Relaxed surfaces of Sn5TeS4 (Pnma)

Miller indices refer to the conventional cell with roughly a = 11.7 Å, b = 20.2 Å, c = 4.6 Å. A slab's termination, or an adsorbate's site, needn't be the most stable one. Unless it was free, the lattice is the bulk crystal's, which may come from another functional.

A (100) slab (16 S, 20 Sn and 4 Te atoms), relaxed in r2SCAN:
40
Lattice="4.6151 0 0 0 20.253 0 0 0 23.2117" pbc="T T F"
Te 2.374 5.063 7.001
Sn 0.442 2.782 7.093
Sn 0.442 7.345 7.093
Sn 0.57 11.224 7.297
Sn 0.717 15.19 7.335
Sn 0.57 19.156 7.297
S 2.281 0.895 7.57
S 2.281 9.231 7.57
S 2.356 13.154 7.703
S 2.356 17.225 7.703
S 4.613 3.017 9.634
S 4.613 7.11 9.634
S 4.614 11.088 9.832
S 4.614 19.292 9.832
Sn 2.921 5.063 9.906
Sn 2.893 1.042 10.092
Sn 2.893 9.084 10.092
Te 0.112 15.19 10.182
Sn 2.778 12.966 10.262
Sn 2.778 17.413 10.262
Sn 1.837 2.84 12.95
Te 4.503 5.063 13.029
Sn 1.837 7.287 12.95
Sn 1.722 11.169 13.12
Sn 1.722 19.211 13.12
Sn 1.694 15.19 13.306
S 0.001 0.961 13.38
S 0.001 9.165 13.38
S 0.002 13.143 13.578
S 0.002 17.236 13.578
S 2.259 3.028 15.509
S 2.259 7.099 15.509
S 2.334 11.022 15.642
S 2.334 19.358 15.642
Sn 4.045 1.097 15.915
Sn 3.898 5.063 15.876
Sn 4.045 9.029 15.915
Sn 4.173 12.908 16.118
Sn 4.173 17.471 16.118
Te 2.241 15.19 16.21

A (210) slab (32 S, 40 Sn and 8 Te atoms), relaxed in r2SCAN:
80
Lattice="4.6151 0 0 0 42.1848 0 0 0 27.2222" pbc="T T F"
Sn 1.974 9.175 7.123
S 0.029 10.884 7.061
Sn 0.333 30.267 7.123
S 2.279 31.977 7.061
Te 4.594 6.848 7.813
Te 2.329 27.94 7.813
Sn 1.882 4.69 8.504
Sn 0.425 25.782 8.504
S 0.037 2.991 9.526
Sn 4.466 11.266 9.457
S 2.27 24.084 9.526
Sn 2.456 32.359 9.457
S 2.351 9.625 9.716
S 4.571 30.717 9.716
Sn 1.749 1.021 9.808
Sn 0.558 22.113 9.808
Sn 3.998 7.583 10.561
Sn 2.925 28.675 10.561
S 2.336 20.362 10.755
S 4.587 41.454 10.755
S 2.31 5.583 10.913
Sn 0.689 18.323 10.943
S 4.613 26.675 10.913
Sn 1.618 39.415 10.943
Sn 4.044 3.826 11.901
S 2.332 16.46 11.877
Sn 2.879 24.919 11.901
S 4.591 37.553 11.877
Sn 0.541 14.502 11.98
Sn 1.767 35.595 11.98
S 2.32 1.833 12.22
S 4.603 22.925 12.22
Sn 0.462 10.71 12.843
S 2.279 12.652 12.757
Sn 1.846 31.803 12.843
S 0.028 33.745 12.757
Sn 4.154 0.163 13.162
Sn 2.769 21.256 13.162
Te 2.398 8.601 13.534
Te 4.525 29.693 13.534
Te 0.09 19.073 13.688
Te 2.217 40.166 13.688
Sn 0.461 6.419 14.061
Sn 1.847 27.511 14.061
Sn 2.77 16.964 14.379
Sn 4.153 38.057 14.379
S 4.587 15.022 14.465
S 2.336 36.114 14.465
S 2.295 4.749 15.002
S 0.012 25.842 15.002
Sn 2.848 13.172 15.242
Sn 4.074 34.264 15.242
Sn 0.571 2.755 15.321
S 0.024 11.214 15.345
Sn 1.736 23.848 15.321
S 2.283 32.306 15.345
S 2.305 0.999 16.309
Sn 2.997 9.352 16.279
S 0.003 22.092 16.309
Sn 3.926 30.444 16.279
S 0.028 7.312 16.467
S 2.279 28.405 16.467
Sn 1.691 20.091 16.661
Sn 0.617 41.184 16.661
Sn 2.866 5.561 17.414
Sn 4.057 26.654 17.414
S 0.044 18.05 17.506
S 2.264 39.142 17.506
S 4.578 3.59 17.697
S 2.345 24.683 17.697
Sn 2.159 16.408 17.765
Sn 0.149 37.5 17.765
Sn 2.733 1.892 18.718
Sn 4.19 22.984 18.718
Te 2.286 20.827 19.409
Te 0.021 41.919 19.409
Sn 4.282 18.5 20.099
Sn 2.641 39.592 20.099
S 2.337 16.79 20.161
S 4.586 37.882 20.161
